Relaxed structures from a DFT study of interstitial H near the interface of amorphous SiO2 on amorphous InGaZnO4 (model 2)

They can include metastable forms and reference structures, such as a clean host or a free molecule. Learned potentials proposed many of the starting structures, and made any amorphous part.

A periodic cell (Ga20HIn20O150Si35Zn20, net moment 1 μB), relaxed in r2SCAN:
246
Lattice="11 0 0 0 11 0 0 0 26.7144" pbc="T T T"
In 8.253 5.67 0.021
O 6.88 1.392 0.125
O 3.577 9.01 0.144
In 10.969 9.004 0.118
Zn 8.868 1.105 0.267
O 7.085 3.904 0.545
O 6.689 6.89 0.721
O 6.82 9.467 0.873
Zn 5.848 0.1 1.001
Zn 10.543 3.978 1.004
O 9.724 10.554 0.993
Ga 2.565 10.498 1.086
Zn 2.661 7.541 1.231
O 9.724 7.848 1.369
O 9.516 2.409 1.578
O 3.957 6.222 1.684
O 4.206 0.019 1.83
Zn 2.281 2.546 1.84
O 1.454 9.168 1.786
O 9.087 5.257 1.989
O 1.589 0.826 2.071
O 1.028 4.097 2.196
In 8.457 9.251 2.318
Zn 10.553 0.771 2.417
Zn 10.688 6.654 2.459
In 7.872 3.37 2.581
In 5.711 6.66 2.597
O 1.51 6.857 2.941
O 3.553 3.328 2.965
In 2.854 5.252 3.216
O 6.59 1.948 3.355
O 7.485 7.597 3.448
Ga 4.579 10.234 3.498
O 8.935 10.873 3.528
O 6.745 5.035 3.615
Ga 1.653 8.604 3.64
O 3.55 8.729 3.7
O 6.391 10.153 3.742
Ga 8.482 5.917 3.82
Zn 4.813 2.379 4.027
In 0.138 3.658 4.059
O 0.169 1.636 4.187
Zn 1.92 0.821 4.291
O 9.115 4.018 4.351
O 4.45 6.248 4.426
O 10.072 6.644 4.415
O 3.862 0.61 4.5
Ga 7.353 0.651 4.472
O 0.927 10.025 4.607
Zn 10.091 0.1 5.144
Zn 6.899 8.64 5.13
O 1.631 4.709 5.16
Ga 5.745 5.133 5.33
Ga 3.72 7.705 5.468
O 1.797 7.799 5.547
O 4.604 3.618 5.618
O 8.647 1.347 5.668
O 5.035 9.008 5.955
O 6.65 6.732 6.124
O 8.338 9.556 6.066
O 6.194 0.951 6.223
Ga 2.818 3.623 6.184
In 0.256 6.367 6.17
O 2.347 1.816 6.258
In 9.014 3.254 6.434
O 7.049 4.23 6.414
In 4.32 0.062 6.526
Ga 1.099 9.49 6.467
O 10.994 10.98 6.919
O 3.976 6.667 7.04
O 9.551 5.314 7.117
Zn 7.876 0.405 7.311
Zn 6.136 2.692 7.268
Ga 7.739 5.807 7.332
O 2.697 9.892 7.269
Ga 0.893 1.492 7.418
O 10.903 3.04 7.381
O 10.877 8.321 7.441
Zn 5.564 7.744 7.501
Ga 9.053 8.844 7.569
O 2.823 4.111 7.941
O 8.036 2.282 8.144
O 1.074 6.099 8.218
Ga 2.978 5.958 8.387
O 8.206 7.412 8.36
O 4.428 0.633 8.588
Zn 0.017 4.496 8.682
O 8.381 10.134 8.772
Zn 3.349 2.492 8.891
O 5.415 3.068 9.015
O 5.424 8.759 9.047
O 1.665 1.437 9.09
O 7.199 5.25 9.075
Ga 0.671 7.823 9.241
In 3.54 9.725 9.183
O 2.585 7.753 9.56
Ga 8.603 2.711 9.822
O 4.184 5.768 9.822
Ga 8.722 6.182 9.822
Ga 5.662 4.651 9.927
O 0.516 9.587 10.024
Zn 9.843 10.578 10.01
O 9.965 1.514 10.156
O 9.502 4.391 10.155
O 10.33 7.085 10.248
In 7.04 8.953 10.297
In 5.291 1.346 10.435
Ga 0.694 1.997 10.525
O 1.048 3.816 10.837
O 3.694 2.633 10.863
O 7.367 2.162 11.114
Ga 3.706 7.095 11.135
O 3.499 10.608 11.066
O 7.886 7.129 11.184
O 6.106 10.625 11.321
O 8.745 9.749 11.516
Ga 2.747 3.92 11.659
In 1.573 10.125 11.74
O 5.909 4.745 11.762
Zn 10.587 4.68 11.918
O 5.309 7.873 11.869
O 0.905 1.107 12.106
O 2.984 5.694 12.234
In 9.668 7.956 12.249
O 2.712 8.278 12.288
In 7.657 0.405 12.434
Zn 6.928 3.394 12.68
In 6.696 6.423 12.772
In 4.41 9.657 12.755
O 10.78 6.305 12.862
Zn 1.47 7.047 13.158
O 0.305 9.081 13.298
O 2.61 3.423 13.434
O 6.207 1.833 13.492
O 8.084 4.738 13.547
O 10.349 3.46 13.612
O 8.171 7.595 13.835
O 2.447 10.51 13.804
O 8.983 0.716 13.879
In 0.972 2.107 13.897
O 5.606 10.474 14.206
In 3.486 5.091 14.25
O 5.294 6.237 14.414
Si 1.144 9.867 14.482
Si 9.185 4.095 14.579
Si 5.63 0.991 14.76
O 0.181 0.081 15.015
O 2.178 6.504 15.071
O 4.178 1.553 15.233
Si 9.541 10.98 15.167
Si 8.171 8.114 15.364
O 9.006 9.483 15.371
O 8.319 3.03 15.452
O 4.027 8.252 15.608
O 1.661 2.485 15.746
O 9.87 5.018 15.749
Si 5.309 7.264 15.703
O 6.603 8.187 15.796
O 1.435 8.918 15.752
Si 2.524 7.77 16.036
O 6.612 1.146 16.057
Si 3.191 2.433 16.135
O 3.902 4.007 16.152
O 9.203 0.783 16.521
Si 7.997 1.854 16.504
O 8.825 7.212 16.517
O 5.116 6.253 16.958
Si 9.413 5.83 17.075
Si 4.679 4.771 17.416
O 2.553 7.508 17.617
O 3.209 1.977 17.676
O 5.949 3.918 17.842
O 7.974 2.408 18.021
O 8.298 5.045 17.951
O 10.597 6.199 18.118
O 0.776 0.807 18.374
Si 7.416 3.826 18.527
O 3.667 4.855 18.648
Si 2.043 1.796 18.772
O 1.416 3.21 19.243
Si 2.579 7.944 19.171
O 9.88 9.78 19.201
O 2.989 9.486 19.409
Si 10.865 0.063 19.505
Si 10.869 6.576 19.674
O 1.131 7.574 19.766
O 2.892 1.105 19.974
O 3.653 7.082 20
O 7.341 3.842 20.137
Si 3.818 5.492 20.136
O 9.915 1.135 20.291
O 9.677 7.431 20.386
O 0.138 5.183 20.473
Si 9.288 8.994 20.54
Si 2.556 10.616 20.499
Si 1.277 4.038 20.627
O 0.956 10.528 20.593
O 5.276 5.297 20.73
O 7.696 9.059 20.907
O 2.671 4.778 21.014
Si 6.494 4.474 21.367
Si 9.404 0.577 21.732
O 0.983 2.945 21.777
O 9.822 9.965 21.784
O 7.786 0.536 21.876
O 3.183 10.445 21.949
O 7.402 5.505 22.192
Si 7.24 10.009 22.174
O 5.83 3.31 22.275
O 5.649 9.894 22.266
O 10.092 1.469 22.879
Si 4.392 10.595 22.988
Si 0.496 2.244 23.126
O 4.835 1.107 23.341
O 9.622 4.922 23.406
O 8.937 7.382 23.403
Si 8.3 5.873 23.483
Si 5.233 2.644 23.602
O 7.821 9.681 23.662
O 1.522 1.185 23.848
O 3.854 3.341 24.169
O 0.416 3.358 24.289
O 0.93 5.915 24.297
O 3.907 9.871 24.34
Si 8.873 8.676 24.381
Si 10.762 4.807 24.523
O 6.361 2.824 24.763
O 7.505 5.624 24.837
O 3.208 7.311 24.812
O 10.239 9.358 24.886
H 10.336 0.313 25.215
Si 2.037 6.344 25.403
O 5.606 8.294 25.414
Si 4.018 8.623 25.36
Si 1.289 1.109 25.464
O 10.607 1.169 25.632
Si 3.339 3.464 25.699
O 8.179 8.145 25.775
O 2.709 4.927 25.952
O 10.166 4.86 26.048
O 2.173 2.345 26.167
O 1.672 10.724 26.162
Si 6.235 2.846 26.381
Si 6.75 8.233 26.528
O 1.273 7.143 26.582
O 4.611 3.039 26.656

A periodic cell (Ga20HIn20O150Si35Zn20, charge -1), relaxed in r2SCAN:
246
Lattice="11 0 0 0 11 0 0 0 26.7144" pbc="T T T"
O 6.937 1.46 0.146
In 8.324 5.871 0.093
O 3.483 9.029 0.135
In 10.996 9.001 0.065
Zn 8.872 1.044 0.291
O 7.179 3.995 0.522
O 6.677 7.039 0.742
O 6.851 9.635 0.923
Zn 10.498 3.944 1.019
O 9.782 10.528 0.984
Ga 2.568 10.502 1.111
O 9.695 7.762 1.247
Zn 2.642 7.543 1.254
Zn 6.05 0.384 1.475
O 9.48 2.384 1.636
O 3.943 6.223 1.681
Zn 2.29 2.551 1.818
O 1.425 9.168 1.797
O 4.229 10.988 1.839
O 9.108 5.263 2.02
O 1.604 0.832 2.101
O 1.019 4.072 2.179
In 8.494 9.197 2.29
Zn 10.558 0.765 2.422
Zn 10.669 6.634 2.443
In 7.837 3.37 2.563
In 5.697 6.663 2.595
O 3.602 3.334 2.897
O 1.484 6.839 2.937
O 6.538 1.803 3.172
In 2.844 5.233 3.208
O 7.489 7.581 3.451
Ga 4.524 10.191 3.504
O 8.911 10.827 3.512
O 6.721 5.01 3.6
Ga 1.611 8.583 3.648
O 3.509 8.689 3.703
O 6.343 10.13 3.746
Ga 8.473 5.901 3.845
Zn 4.783 2.337 4.003
In 0.116 3.648 4.05
O 0.144 1.621 4.197
Zn 1.895 0.805 4.286
O 9.079 4.015 4.354
O 4.436 6.231 4.43
O 10.055 6.67 4.416
O 3.832 0.589 4.499
Ga 7.329 0.608 4.457
O 0.893 10.011 4.614
Zn 10.069 0.091 5.135
O 1.643 4.686 5.143
Zn 6.881 8.619 5.123
Ga 5.728 5.114 5.322
Ga 3.697 7.682 5.472
O 8.612 1.346 5.626
O 4.602 3.576 5.591
O 1.778 7.789 5.555
O 5.007 8.995 5.954
O 6.639 6.722 6.12
O 8.298 9.562 6.078
O 6.167 0.949 6.189
Ga 2.814 3.597 6.173
In 0.247 6.344 6.157
O 2.337 1.791 6.27
In 9 3.243 6.425
O 7.027 4.221 6.419
In 4.291 0.056 6.522
Ga 1.072 9.479 6.474
O 10.961 10.971 6.925
O 3.966 6.653 7.049
O 9.531 5.303 7.137
Zn 7.852 0.39 7.286
Zn 6.113 2.679 7.262
Ga 7.716 5.797 7.338
O 2.668 9.888 7.277
Ga 0.877 1.477 7.422
O 10.882 3.021 7.39
Zn 5.549 7.741 7.499
O 10.857 8.31 7.452
Ga 9.037 8.836 7.568
O 2.831 4.09 7.929
O 8.024 2.26 8.131
O 1.067 6.087 8.226
Ga 2.967 5.931 8.388
O 8.184 7.411 8.368
O 4.42 0.623 8.585
Zn 10.973 4.503 8.658
O 8.369 10.132 8.773
Zn 3.339 2.474 8.889
O 5.413 3.052 9.021
O 1.648 1.426 9.098
O 7.181 5.244 9.087
O 5.409 8.748 9.054
Ga 0.663 7.81 9.242
In 3.526 9.716 9.182
O 2.578 7.746 9.573
Ga 8.591 2.706 9.807
O 4.16 5.743 9.835
Ga 8.709 6.177 9.823
Ga 5.646 4.636 9.935
O 0.515 9.576 10.031
Zn 9.849 10.572 9.988
O 9.948 1.508 10.17
O 9.487 4.385 10.16
O 10.323 7.073 10.256
In 7.045 8.956 10.279
In 5.276 1.329 10.438
Ga 0.678 2.001 10.528
O 3.684 2.63 10.864
O 1.039 3.81 10.864
O 7.362 2.166 11.113
Ga 3.691 7.098 11.131
O 3.502 10.614 11.068
O 7.881 7.131 11.19
O 6.112 10.616 11.338
O 8.758 9.752 11.512
Ga 2.745 3.923 11.658
In 1.573 10.128 11.743
O 5.892 4.741 11.777
Zn 10.58 4.692 11.911
O 5.295 7.861 11.876
O 0.892 1.105 12.11
O 2.963 5.702 12.239
In 9.666 7.958 12.244
O 2.708 8.288 12.3
In 7.69 0.419 12.406
Zn 6.922 3.392 12.679
In 4.424 9.661 12.746
In 6.689 6.425 12.769
O 10.77 6.306 12.878
Zn 1.46 7.057 13.157
O 0.301 9.083 13.316
O 2.627 3.426 13.441
O 6.221 1.821 13.497
O 10.347 3.462 13.622
O 8.076 4.738 13.561
O 8.165 7.602 13.841
O 2.439 10.528 13.813
O 8.974 0.723 13.895
In 0.98 2.116 13.889
In 3.49 5.11 14.24
O 5.581 10.466 14.235
O 5.298 6.249 14.428
Si 1.142 9.877 14.489
Si 9.185 4.099 14.584
Si 5.633 0.987 14.762
O 0.178 0.086 15.031
O 2.179 6.512 15.083
O 4.185 1.57 15.232
Si 9.54 10.986 15.176
Si 8.169 8.122 15.367
O 9.005 9.489 15.386
O 8.322 3.041 15.472
O 4.029 8.261 15.63
O 1.66 2.498 15.745
Si 5.311 7.275 15.714
O 9.877 5.024 15.754
O 6.605 8.197 15.816
O 1.44 8.932 15.764
Si 2.523 7.779 16.043
O 6.609 1.151 16.067
Si 3.193 2.452 16.123
O 3.909 4.023 16.151
O 9.199 0.787 16.534
Si 7.994 1.857 16.511
O 8.825 7.219 16.521
O 5.122 6.265 16.974
Si 9.419 5.84 17.075
Si 4.681 4.78 17.417
O 2.547 7.515 17.627
O 3.209 1.998 17.667
O 5.952 3.933 17.855
O 7.969 2.412 18.032
O 8.309 5.051 17.953
O 10.598 6.219 18.125
O 0.776 0.818 18.371
Si 7.423 3.837 18.529
O 3.664 4.859 18.647
Si 2.042 1.812 18.756
O 1.407 3.222 19.238
Si 2.588 7.949 19.179
O 9.882 9.802 19.211
O 3.002 9.492 19.417
Si 10.874 0.08 19.513
Si 10.869 6.592 19.682
O 1.144 7.574 19.785
O 2.898 1.124 19.954
O 3.669 7.087 19.999
O 7.364 3.87 20.14
Si 3.818 5.494 20.134
O 9.94 1.165 20.299
O 9.684 7.455 20.394
O 0.127 5.189 20.474
Si 2.574 10.638 20.491
Si 1.272 4.05 20.621
Si 9.29 9.018 20.555
O 0.974 10.542 20.592
O 5.267 5.273 20.738
O 7.701 9.084 20.932
O 2.659 4.795 21.008
Si 6.49 4.455 21.375
Si 9.397 0.607 21.731
O 7.776 0.571 21.832
O 0.999 2.95 21.776
O 9.834 10.004 21.78
O 3.222 10.503 21.933
O 5.851 3.249 22.238
Si 7.253 10.047 22.198
O 7.347 5.473 22.254
O 5.667 9.888 22.323
O 10.063 1.512 22.886
Si 4.4 10.611 23.013
Si 0.476 2.268 23.117
O 8.764 7.456 23.349
O 4.873 1.105 23.393
O 9.626 5.057 23.406
Si 8.247 5.923 23.518
Si 5.298 2.64 23.613
O 7.892 9.811 23.676
O 1.453 1.23 23.915
O 3.937 3.374 24.163
O 0.329 3.411 24.253
O 0.983 5.934 24.277
O 3.823 9.895 24.327
Si 8.867 8.711 24.377
Si 10.759 4.904 24.521
O 6.453 2.85 24.74
O 3.256 7.324 24.81
O 10.331 9.15 24.82
O 7.538 5.679 24.915
Si 2.084 6.358 25.398
Si 3.992 8.675 25.373
Si 1.308 1.186 25.544
H 10.531 2.43 25.46
O 5.591 8.453 25.454
Si 3.447 3.505 25.704
O 8.135 8.276 25.78
O 2.758 4.942 25.928
O 10.735 1.617 25.955
O 10.187 4.891 26.051
O 2.333 2.35 26.166
O 1.572 10.774 26.217
Si 6.344 2.917 26.369
O 4.73 3.142 26.647
O 1.298 7.132 26.571
Si 6.73 8.41 26.577

A periodic cell (Ga20HIn20O150Si35Zn20, charge +1), relaxed in r2SCAN:
246
Lattice="11 0 0 0 11 0 0 0 26.7144" pbc="T T T"
In 8.231 5.653 0.005
In 10.959 9.015 0.127
O 6.866 1.391 0.151
O 3.573 9.023 0.159
Zn 8.857 1.114 0.276
O 7.072 3.897 0.563
O 6.685 6.877 0.732
O 6.807 9.452 0.883
Zn 5.815 0.07 0.954
Zn 10.529 3.984 0.999
O 9.711 10.566 1.01
Ga 2.555 10.503 1.1
Zn 2.661 7.549 1.231
O 9.724 7.876 1.403
O 9.51 2.417 1.596
O 3.956 6.226 1.69
O 4.199 0.03 1.838
Zn 2.273 2.554 1.805
O 1.448 9.173 1.802
O 9.078 5.265 1.99
O 1.587 0.834 2.1
O 1.011 4.106 2.196
In 8.441 9.268 2.326
Zn 10.547 0.771 2.427
Zn 10.695 6.662 2.449
In 7.865 3.374 2.587
In 5.713 6.653 2.599
O 1.511 6.857 2.947
O 3.506 3.32 2.994
In 2.847 5.256 3.213
O 6.584 1.976 3.395
O 7.479 7.6 3.455
Ga 4.577 10.244 3.501
O 8.923 10.884 3.542
O 6.751 5.04 3.623
Ga 1.649 8.607 3.645
O 3.546 8.739 3.712
Ga 8.485 5.923 3.81
O 6.387 10.161 3.754
Zn 4.796 2.386 4.037
In 0.129 3.651 4.044
O 0.156 1.639 4.201
Zn 1.916 0.828 4.289
O 9.122 4.017 4.354
O 4.446 6.251 4.421
O 10.08 6.631 4.408
O 3.861 0.611 4.515
Ga 7.346 0.662 4.49
O 0.924 10.027 4.613
Zn 6.895 8.645 5.136
Zn 10.079 0.097 5.153
O 1.593 4.708 5.16
Ga 5.735 5.137 5.335
Ga 3.714 7.709 5.465
O 1.786 7.793 5.55
O 4.578 3.637 5.616
O 8.645 1.356 5.685
O 5.034 9.006 5.959
O 6.637 6.733 6.122
O 8.343 9.554 6.062
O 6.194 0.951 6.234
O 2.324 1.832 6.245
Ga 2.795 3.634 6.187
In 0.237 6.373 6.182
In 9.011 3.265 6.448
O 7.038 4.228 6.408
In 4.328 0.051 6.532
Ga 1.094 9.494 6.469
O 10.989 10.983 6.92
O 3.969 6.661 7.027
O 9.536 5.324 7.075
Zn 7.883 0.414 7.327
Zn 6.141 2.692 7.276
Ga 7.734 5.81 7.322
O 2.696 9.889 7.265
Ga 0.881 1.5 7.413
O 10.899 3.055 7.393
O 10.868 8.324 7.435
Zn 5.555 7.738 7.503
Ga 9.043 8.847 7.575
O 2.798 4.122 7.943
O 8.028 2.291 8.15
O 1.059 6.098 8.21
O 8.202 7.407 8.349
Ga 2.967 5.976 8.385
O 4.421 0.635 8.585
Zn 0.088 4.462 8.748
O 8.369 10.133 8.773
Zn 3.341 2.498 8.884
O 5.397 3.075 9.008
O 5.414 8.763 9.039
O 1.662 1.439 9.077
O 7.196 5.245 9.059
Ga 0.657 7.829 9.241
In 3.531 9.728 9.186
O 2.57 7.753 9.542
Ga 8.596 2.708 9.832
O 4.186 5.782 9.807
Ga 8.715 6.176 9.816
Ga 5.659 4.659 9.919
O 0.497 9.591 10.02
Zn 9.814 10.575 10.034
O 9.963 1.511 10.14
O 9.494 4.388 10.153
O 10.317 7.086 10.237
In 7.01 8.943 10.317
In 5.283 1.358 10.437
Ga 0.692 1.983 10.519
O 1.034 3.821 10.789
O 3.676 2.632 10.854
O 7.352 2.153 11.111
Ga 3.703 7.09 11.136
O 3.478 10.602 11.063
O 7.872 7.119 11.175
O 6.081 10.631 11.305
O 8.712 9.74 11.52
Ga 2.729 3.919 11.65
O 5.909 4.743 11.746
In 1.555 10.119 11.738
Zn 10.569 4.666 11.924
O 5.306 7.883 11.858
O 0.901 1.108 12.102
O 2.983 5.686 12.223
In 9.651 7.949 12.251
O 2.701 8.268 12.273
In 7.605 0.387 12.464
Zn 6.925 3.395 12.677
O 10.775 6.301 12.842
In 6.687 6.415 12.773
In 4.38 9.652 12.766
Zn 1.462 7.041 13.161
O 0.293 9.075 13.283
O 2.569 3.425 13.417
O 6.174 1.849 13.484
O 8.079 4.739 13.533
O 10.336 3.461 13.604
O 8.162 7.587 13.826
O 2.436 10.493 13.795
O 8.976 0.715 13.858
In 0.948 2.099 13.904
O 5.617 10.486 14.173
In 3.462 5.074 14.257
O 5.27 6.228 14.395
Si 1.128 9.858 14.476
Si 9.173 4.098 14.577
Si 5.612 0.999 14.756
O 0.167 0.078 14.996
O 2.162 6.499 15.062
O 4.154 1.536 15.23
Si 9.525 10.979 15.154
O 8.988 9.482 15.349
O 8.305 3.028 15.437
Si 8.155 8.11 15.357
O 4.009 8.248 15.582
O 1.647 2.482 15.743
O 9.853 5.021 15.745
Si 5.289 7.256 15.687
O 1.414 8.908 15.742
O 6.583 8.18 15.77
O 6.598 1.15 16.046
Si 2.51 7.766 16.031
Si 3.174 2.421 16.142
O 3.889 3.994 16.147
O 9.189 0.783 16.504
Si 7.985 1.856 16.498
O 8.808 7.213 16.511
O 5.094 6.245 16.939
Si 9.396 5.831 17.076
Si 4.665 4.765 17.413
O 2.548 7.513 17.61
O 3.192 1.967 17.681
O 5.937 3.915 17.835
O 8.281 5.045 17.947
O 7.965 2.409 18.014
O 10.579 6.201 18.119
O 0.762 0.803 18.387
Si 7.403 3.823 18.526
O 3.654 4.853 18.643
Si 2.03 1.789 18.785
Si 2.57 7.944 19.169
O 9.865 9.781 19.217
O 1.406 3.205 19.252
O 2.978 9.486 19.412
Si 10.854 0.06 19.521
Si 10.857 6.576 19.676
O 1.121 7.572 19.758
O 2.881 1.101 19.986
O 3.645 7.081 19.993
O 7.325 3.833 20.136
Si 3.808 5.492 20.133
O 9.908 1.133 20.311
O 9.669 7.429 20.396
O 0.129 5.183 20.474
Si 2.546 10.61 20.507
Si 1.268 4.04 20.631
Si 9.279 8.992 20.556
O 0.947 10.522 20.606
O 5.266 5.295 20.726
O 7.687 9.056 20.928
O 2.663 4.779 21.015
Si 6.483 4.474 21.365
Si 9.4 0.573 21.752
O 0.977 2.952 21.79
O 9.814 9.96 21.803
O 7.783 0.534 21.907
O 3.172 10.434 21.96
O 7.398 5.507 22.181
Si 7.233 10.007 22.193
O 5.822 3.323 22.293
O 5.642 9.898 22.287
O 10.094 1.463 22.9
Si 4.38 10.599 22.995
Si 0.493 2.248 23.136
O 4.811 1.116 23.344
O 9.608 4.91 23.414
O 8.937 7.371 23.418
Si 8.288 5.867 23.477
Si 5.218 2.648 23.609
O 7.808 9.668 23.685
O 1.519 1.194 23.874
O 3.841 3.345 24.188
O 0.414 3.361 24.305
O 0.911 5.924 24.315
Si 8.866 8.665 24.392
O 3.903 9.883 24.36
Si 10.75 4.807 24.526
O 6.34 2.815 24.782
O 7.481 5.613 24.828
O 3.188 7.32 24.833
O 10.227 9.355 24.905
H 10.315 0.341 25.212
Si 2.019 6.351 25.417
O 5.594 8.286 25.43
Si 4.008 8.63 25.369
Si 1.273 1.12 25.483
O 10.59 1.183 25.654
Si 3.326 3.474 25.714
O 8.178 8.123 25.792
O 2.691 4.934 25.974
O 10.148 4.86 26.054
O 2.157 2.355 26.204
O 1.65 10.736 26.189
Si 6.215 2.841 26.396
Si 6.744 8.218 26.534
O 1.257 7.146 26.605
O 4.593 3.045 26.681

A periodic cell (Ga20HIn20O150Si35Zn20, charge +1), relaxed in r2SCAN:
246
Lattice="11 0 0 0 11 0 0 0 26.7144" pbc="T T T"
In 10.945 8.99 0.024
O 3.45 9.014 0.113
O 6.934 1.447 0.184
In 8.608 5.883 0.185
Zn 8.894 1.11 0.385
O 7.363 3.971 0.486
O 6.759 6.803 0.677
O 6.78 9.412 0.77
Zn 5.833 0.087 0.88
Zn 10.701 3.662 0.933
O 9.728 10.508 0.969
Ga 2.512 10.479 1.092
Zn 2.623 7.531 1.229
O 9.64 7.739 1.221
O 3.96 6.251 1.683
O 4.206 0 1.763
O 9.524 2.352 1.798
O 1.371 9.163 1.792
Zn 2.409 2.498 1.87
O 1.61 0.818 2.136
O 1.088 4.019 2.227
O 9.158 5.281 2.18
In 8.419 9.224 2.247
Zn 10.685 6.63 2.437
Zn 10.581 0.691 2.494
In 7.913 3.436 2.619
In 5.742 6.61 2.562
O 3.664 3.363 2.939
O 1.493 6.841 2.936
In 2.852 5.24 3.203
O 6.633 2.001 3.385
O 7.475 7.615 3.418
Ga 4.575 10.254 3.452
O 8.953 10.797 3.516
Ga 1.635 8.592 3.642
O 6.774 5.053 3.65
O 3.529 8.757 3.688
O 6.392 10.175 3.691
Ga 8.504 5.955 3.902
In 0.118 3.603 4.022
Zn 4.854 2.39 4.062
Zn 1.926 0.802 4.336
O 0.171 1.599 4.266
Ga 7.375 0.655 4.439
O 4.455 6.252 4.404
O 3.877 0.619 4.483
O 9.156 4.053 4.457
O 10.068 6.758 4.457
O 0.917 10.005 4.621
O 1.6 4.679 5.14
Zn 6.905 8.664 5.1
Zn 10.065 0.037 5.18
Ga 5.731 5.147 5.346
Ga 3.728 7.709 5.447
O 1.805 7.777 5.543
O 4.585 3.637 5.628
O 8.647 1.33 5.659
O 5.051 9.008 5.926
O 6.675 6.736 6.097
O 8.348 9.555 6.058
O 6.189 0.957 6.214
Ga 2.796 3.624 6.186
In 0.242 6.366 6.18
O 2.358 1.808 6.269
O 7.038 4.229 6.418
In 4.328 0.057 6.518
In 9.017 3.238 6.467
Ga 1.106 9.474 6.475
O 0.004 10.962 6.938
O 3.999 6.659 7.018
O 9.553 5.313 7.125
Zn 7.859 0.397 7.307
Zn 6.133 2.692 7.271
Ga 7.742 5.802 7.326
O 2.716 9.872 7.254
Ga 0.892 1.483 7.422
O 10.911 3.036 7.396
O 10.874 8.314 7.439
Zn 5.582 7.751 7.478
Ga 9.048 8.84 7.572
O 2.811 4.121 7.937
O 8.027 2.271 8.148
O 1.075 6.097 8.202
O 8.197 7.408 8.348
Ga 2.982 5.975 8.373
O 4.429 0.63 8.581
Zn 0.052 4.48 8.72
O 8.369 10.13 8.764
Zn 3.341 2.5 8.888
O 5.399 3.073 9.008
O 5.425 8.763 9.021
O 1.67 1.43 9.089
O 7.191 5.246 9.062
Ga 0.66 7.821 9.243
In 3.543 9.726 9.183
O 2.575 7.756 9.542
Ga 8.596 2.697 9.831
O 4.176 5.776 9.813
Ga 8.711 6.171 9.816
Ga 5.653 4.658 9.918
O 0.488 9.578 10.028
Zn 9.813 10.575 10.025
O 9.968 1.507 10.138
O 9.49 4.38 10.151
O 10.319 7.07 10.234
In 7.014 8.944 10.306
In 5.285 1.357 10.433
Ga 0.694 1.986 10.524
O 1.04 3.817 10.806
O 3.683 2.634 10.859
O 7.352 2.147 11.111
Ga 3.689 7.087 11.14
O 3.472 10.595 11.064
O 7.869 7.119 11.172
O 6.076 10.626 11.301
O 8.71 9.741 11.515
Ga 2.734 3.917 11.66
O 5.904 4.745 11.746
In 1.549 10.116 11.741
Zn 10.575 4.668 11.917
O 5.294 7.882 11.855
O 0.9 1.106 12.107
O 2.977 5.687 12.237
In 9.646 7.949 12.245
O 2.69 8.266 12.283
In 7.593 0.38 12.466
Zn 6.923 3.396 12.67
O 10.768 6.301 12.846
In 6.674 6.419 12.769
In 4.372 9.65 12.768
Zn 1.452 7.045 13.181
O 0.284 9.072 13.292
O 2.581 3.423 13.43
O 6.163 1.859 13.485
O 8.077 4.737 13.527
O 10.333 3.447 13.591
O 8.138 7.609 13.812
O 2.426 10.493 13.804
O 8.95 0.704 13.873
In 0.956 2.098 13.908
O 5.609 10.498 14.17
In 3.451 5.083 14.272
O 5.261 6.236 14.403
Si 1.117 9.858 14.483
Si 9.176 4.095 14.563
Si 5.604 1.009 14.758
O 0.155 0.081 14.998
O 2.151 6.501 15.098
O 4.148 1.54 15.25
Si 9.513 10.974 15.165
Si 8.126 8.119 15.346
O 8.989 9.472 15.371
O 8.316 3.038 15.451
O 3.988 8.266 15.572
O 9.873 5.033 15.707
Si 5.268 7.276 15.685
O 1.647 2.494 15.752
O 6.553 8.213 15.757
O 1.395 8.912 15.756
O 6.595 1.162 16.044
Si 2.499 7.78 16.054
Si 3.172 2.433 16.159
O 3.898 4.002 16.165
O 9.181 0.782 16.515
Si 7.982 1.861 16.503
O 8.731 7.179 16.489
O 5.056 6.278 16.948
Si 9.422 5.842 17.037
Si 4.67 4.786 17.425
O 2.573 7.565 17.641
O 3.185 1.992 17.701
O 5.984 3.991 17.828
O 7.948 2.407 18.022
O 8.386 5.023 17.976
O 10.631 6.294 18.012
O 0.79 0.76 18.366
Si 7.44 3.844 18.526
O 3.672 4.82 18.672
Si 2.03 1.767 18.802
Si 2.582 7.947 19.213
O 9.859 9.761 19.161
O 1.365 3.137 19.329
Si 10.861 0.026 19.487
O 3.034 9.464 19.53
Si 10.859 6.607 19.591
O 1.104 7.615 19.759
O 2.892 1.083 19.995
O 3.621 7.034 20.029
O 7.346 3.874 20.139
Si 3.782 5.446 20.171
O 9.914 1.112 20.26
O 0.122 5.193 20.325
O 9.615 7.403 20.294
Si 9.22 8.964 20.475
O 0.936 10.501 20.598
Si 2.538 10.617 20.562
Si 1.204 4.047 20.657
O 5.229 5.241 20.805
O 7.623 9.047 20.839
O 2.622 4.744 21.038
Si 6.468 4.413 21.384
Si 9.35 0.522 21.665
O 9.755 9.916 21.726
O 7.728 0.525 21.755
O 0.828 3.076 21.901
Si 7.173 10.015 22.099
O 3.108 10.558 22.054
O 5.578 9.918 22.206
O 5.861 3.201 22.263
O 7.333 5.404 22.319
O 10.003 5.201 22.841
O 10.017 1.335 22.87
Si 4.379 10.617 23.026
Si 8.614 5.938 23.112
O 8.752 7.537 23.098
Si 0.236 2.334 23.174
O 4.886 1.085 23.49
O 7.748 9.762 23.62
Si 5.318 2.627 23.653
O 1.348 1.504 24.048
O 3.983 3.39 24.234
O 10.63 3.34 24.306
Si 8.781 8.68 24.259
O 0.816 5.807 24.377
O 3.924 9.85 24.364
Si 10.396 4.968 24.517
O 8.697 5.503 24.73
O 6.492 2.877 24.77
O 3.033 7.326 24.762
O 10.195 9.15 24.817
Si 3.902 8.574 25.342
Si 1.93 6.307 25.416
H 10.565 2.537 25.471
O 5.45 8.098 25.454
O 8.031 8.025 25.584
Si 1.319 1.312 25.656
Si 3.509 3.568 25.77
O 2.757 4.975 25.974
O 10.827 1.854 26.201
O 1.548 10.837 26.211
O 2.441 2.381 26.294
O 10.376 4.879 26.258
Si 6.41 2.945 26.397
Si 6.681 8.139 26.463
O 1.221 7.142 26.614
O 4.818 3.255 26.711
